Relaxed structures: P63/mmc Ti(10-11) on I4/mcm AgAuF4(100)

4 cells of Ti(10-11) on 1 of AgAuF4(100), with [1-210] along [010]; the film is strained by +2.2% and −4.0% in the plane and +1.2% along its normal. The learned potential PET-MAD placed the film on the substrate, for up to three pairs of terminations. DFT then relaxed up to 6 Å on each side of the interface, with the rest of the substrate held and the rest of the film rigid, and the same atoms of each slab alone.

The interface (Ag16Au16F64Ti48), relaxed in r2SCAN+rVV10:
144
Lattice="5.6233 0 0 0 10.8029 0 0 0 48" pbc="T T F"
F 4.431 1.355 6.786
F 1.191 4.026 6.789
F 1.2 6.756 6.785
F 4.446 9.42 6.789
Au 0.156 5.396 7.679
Au 5.474 10.796 7.678
Ag 2.811 2.695 7.759
Ag 2.811 8.097 7.768
F 0.91 1.361 8.586
F 4.703 4.039 8.588
F 4.717 6.763 8.587
F 0.927 9.444 8.592
F 3.752 1.381 9.64
F 1.873 4.013 9.641
F 1.869 6.78 9.642
F 3.756 9.418 9.645
Au 2.776 0 10.608
Ag 5.623 2.698 10.552
Au 2.847 5.399 10.607
Ag 0.002 8.1 10.55
F 1.805 1.383 11.575
F 3.823 4.02 11.576
F 3.82 6.782 11.574
F 1.8 9.424 11.578
F 4.64 1.384 12.477
F 0.983 4.018 12.477
F 0.983 6.785 12.477
F 4.64 9.419 12.477
Au 0 0 13.46
Ag 2.812 2.701 13.46
Au 0 5.401 13.46
Ag 2.812 8.102 13.46
F 0.983 1.384 14.443
F 4.64 4.018 14.443
F 4.64 6.785 14.443
F 0.983 9.419 14.443
F 3.795 1.384 15.288
F 1.828 4.018 15.288
F 1.828 6.785 15.288
F 3.795 9.419 15.288
Au 2.812 0 16.272
Ag 0 2.701 16.272
Au 2.812 5.401 16.272
Ag 0 8.102 16.272
F 1.828 1.384 17.255
F 3.795 4.018 17.255
F 3.795 6.785 17.255
F 1.828 9.419 17.255
F 4.64 1.384 18.1
F 0.983 4.018 18.1
F 0.983 6.785 18.1
F 4.64 9.419 18.1
Au 0 0 19.083
Ag 2.812 2.701 19.083
Au 0 5.401 19.083
Ag 2.812 8.102 19.083
F 0.983 1.384 20.066
F 4.64 4.018 20.066
F 4.64 6.785 20.066
F 0.983 9.419 20.066
F 3.795 1.384 20.912
F 1.828 4.018 20.912
F 1.828 6.785 20.912
F 3.795 9.419 20.912
Au 2.812 0 21.895
Ag 0 2.701 21.895
Au 2.812 5.401 21.895
Ag 0 8.102 21.895
F 1.828 1.384 22.878
F 3.795 4.018 22.878
F 3.795 6.785 22.878
F 1.828 9.419 22.878
F 4.789 1.313 23.697
F 4.677 9.322 23.726
F 1.151 6.759 23.939
F 0.565 3.957 23.952
Ag 2.531 2.913 24.573
Au 0.17 10.665 24.685
Ag 2.86 8.249 24.8
Au 5.444 5.594 24.875
F 1.321 1.246 25.633
F 4.03 4.428 25.805
F 1.003 9.277 25.836
F 4.751 7.205 25.86
Ag 4.75 2.246 25.961
F 3.963 10.276 26.547
F 1.024 3.712 26.864
F 2.533 7.423 27.175
Ag 5.125 8.583 27.674
F 2.516 1.941 28.046
Au 5.114 0.611 28.154
Au 0.621 5.892 28.18
Ti 0.907 2.85 28.484
F 2.28 9.639 28.507
F 4.548 3.522 28.592
Ti 2.39 7.697 28.987
F 3.521 5.998 29.326
Ti 3.487 2.266 29.805
Ti 0.832 9.903 29.966
Ti 3.684 9.882 30.007
F 2.225 0.677 30.059
Ti 2.094 4.718 30.218
Ti 4.977 4.662 30.225
Ti 5.304 7.477 30.171
Ti 2.161 8.586 31.966
Ti 2.264 0.761 32.126
Ti 0.794 3.231 32.113
Ti 5.003 0.903 32.163
Ti 3.57 3.464 32.275
Ti 0.732 6.046 32.257
Ti 3.654 6.229 32.289
Ti 5.016 9.01 32.281
Ti 0.818 10.349 34.331
Ti 3.594 10.359 34.327
Ti 2.179 4.92 34.364
Ti 4.99 4.927 34.394
Ti 2.183 2.09 34.616
Ti 4.995 2.09 34.616
Ti 0.777 7.492 34.616
Ti 3.589 7.492 34.616
Ti 0.776 3.704 36.588
Ti 3.588 3.704 36.588
Ti 2.182 9.105 36.588
Ti 4.994 9.105 36.588
Ti 0.777 0.834 36.836
Ti 3.589 0.834 36.836
Ti 2.183 6.236 36.836
Ti 4.994 6.236 36.836
Ti 2.18 2.389 38.852
Ti 4.992 2.389 38.852
Ti 0.775 7.79 38.852
Ti 3.586 7.79 38.852
Ti 0.771 4.93 39.152
Ti 3.582 4.93 39.152
Ti 2.176 10.331 39.152
Ti 4.988 10.331 39.152
Ti 0.764 1.141 40.944
Ti 3.575 1.141 40.944
Ti 2.17 6.543 40.944
Ti 4.981 6.543 40.944
Ti 2.164 3.717 41.202
Ti 4.976 3.717 41.202
Ti 0.758 9.118 41.202
Ti 3.57 9.118 41.202

The strained slab of P63/mmc Ti(10-11) alone (Ti48), relaxed in r2SCAN+rVV10:
48
Lattice="5.6233 0 0 0 10.8029 0 0 0 25.6" pbc="T T F"
Ti 0.774 1.981 7.161
Ti 3.586 1.982 7.161
Ti 2.18 7.383 7.162
Ti 4.992 7.382 7.161
Ti 2.177 4.513 7.417
Ti 4.989 4.511 7.421
Ti 0.771 9.913 7.42
Ti 3.583 9.915 7.418
Ti 2.179 0.757 9.265
Ti 4.991 0.756 9.266
Ti 0.774 6.158 9.266
Ti 3.586 6.158 9.266
Ti 0.771 3.33 9.504
Ti 3.582 3.331 9.504
Ti 2.177 8.732 9.503
Ti 4.988 8.732 9.504
Ti 2.177 4.858 11.539
Ti 4.989 4.859 11.539
Ti 0.772 10.26 11.539
Ti 3.583 10.26 11.539
Ti 2.177 1.998 11.81
Ti 4.989 1.998 11.81
Ti 0.771 7.4 11.81
Ti 3.583 7.4 11.81
Ti 0.771 3.612 13.782
Ti 3.582 3.612 13.782
Ti 2.176 9.014 13.782
Ti 4.988 9.014 13.782
Ti 0.771 0.743 14.03
Ti 3.583 0.743 14.03
Ti 2.177 6.144 14.03
Ti 4.989 6.144 14.03
Ti 2.175 2.297 16.046
Ti 4.986 2.297 16.046
Ti 0.769 7.699 16.046
Ti 3.58 7.699 16.046
Ti 0.765 4.838 16.346
Ti 3.576 4.838 16.346
Ti 2.171 10.24 16.346
Ti 4.982 10.24 16.346
Ti 0.758 1.05 18.137
Ti 3.57 1.05 18.137
Ti 2.164 6.451 18.137
Ti 4.975 6.451 18.137
Ti 2.159 3.625 18.396
Ti 4.97 3.625 18.396
Ti 0.753 9.027 18.396
Ti 3.564 9.027 18.396
